Relaxed surfaces of YSe (R3m)

Miller indices refer to the conventional cell with roughly a = 4.0 Å, c = 21.3 Å. A slab's termination, or an adsorbate's site, needn't be the most stable one. Unless it was free, the lattice is the bulk crystal's, which may come from another functional.

A (01-12) slab with N added as an adsorbate (1 N, 12 Se and 12 Y atoms), relaxed in r2SCAN with the first 14 atoms held:
25
Lattice="-7.9548 0 0 -3.9774 -7.4339 0 0 0 23.5363" pbc="T T F"
Se -7.955 -6.462 6.491
Se -3.977 -6.462 6.491
Y -5.966 -0.958 7.075
Y -1.989 -0.958 7.075
Se -7.955 -2.937 7.347
Se -3.977 -2.937 7.347
Y -9.943 -4.939 8.063
Y -5.966 -4.939 8.063
Se -5.966 -0.034 9.676
Se -1.989 -0.034 9.676
Y -7.955 -2.143 10.198
Y -3.977 -2.143 10.198
Se -9.943 -4.028 10.793
Se -5.966 -4.028 10.793
Y -7.908 -5.968 11.365
Y -4.025 -5.968 11.366
Se -7.999 -1.088 12.854
Se -3.931 -1.089 12.853
Y -1.988 -3.224 13.371
Y -5.965 -2.962 14.029
Y -5.966 -6.955 14.195
Se -7.969 -5.009 14.328
Se -3.962 -5.009 14.328
Y -9.943 -7.133 14.596
N -5.962 -1.517 15.433

A (01-12) slab with N added as an adsorbate (1 N, 12 Se and 12 Y atoms), relaxed in r2SCAN with the first 14 atoms held:
25
Lattice="-7.9548 0 0 -3.9774 -7.4339 0 0 0 23.5363" pbc="T T F"
Se -7.955 -6.462 6.491
Se -3.977 -6.462 6.491
Y -5.966 -0.958 7.075
Y -1.989 -0.958 7.075
Se -7.955 -2.937 7.347
Se -3.977 -2.937 7.347
Y -9.943 -4.939 8.063
Y -5.966 -4.939 8.063
Se -5.966 -0.034 9.676
Se -1.989 -0.034 9.676
Y -7.955 -2.143 10.198
Y -3.977 -2.143 10.198
Se -9.943 -4.028 10.793
Se -5.966 -4.028 10.793
Y -7.932 -5.958 11.325
Y -4.003 -5.979 11.333
Se -8.045 -1.073 12.78
Se -4.013 -1.018 12.859
Y -5.757 -3.218 13.596
Se -3.854 -5.119 14.236
Y -5.943 -6.987 14.254
Se -7.995 -5.024 14.347
Y -10.042 -7.348 14.511
N -6.373 -1.91 15.285
Y -8.288 -2.449 15.669

A (01-12) slab (12 Se and 12 Y atoms), relaxed in r2SCAN with the first 14 atoms held:
24
Lattice="-7.9548 0 0 -3.9774 -7.4339 0 0 0 23.5363" pbc="T T F"
Se -7.955 -6.462 6.491
Se -3.977 -6.462 6.491
Y -5.966 -0.958 7.075
Y -1.989 -0.958 7.075
Se -7.955 -2.937 7.347
Se -3.977 -2.937 7.347
Y -9.943 -4.939 8.063
Y -5.966 -4.939 8.063
Se -5.966 -0.034 9.676
Se -1.989 -0.034 9.676
Y -7.955 -2.143 10.198
Y -3.977 -2.143 10.198
Se -9.943 -4.028 10.793
Se -5.966 -4.028 10.793
Y -7.957 -5.999 11.414
Y -3.975 -5.999 11.414
Se -7.957 -1.145 12.914
Se -3.972 -1.145 12.913
Y -5.965 -3.25 13.416
Y -1.988 -3.251 13.417
Y -9.943 -7.009 14.255
Y -5.966 -7.008 14.271
Se -7.953 -5.016 14.387
Se -3.978 -5.016 14.387
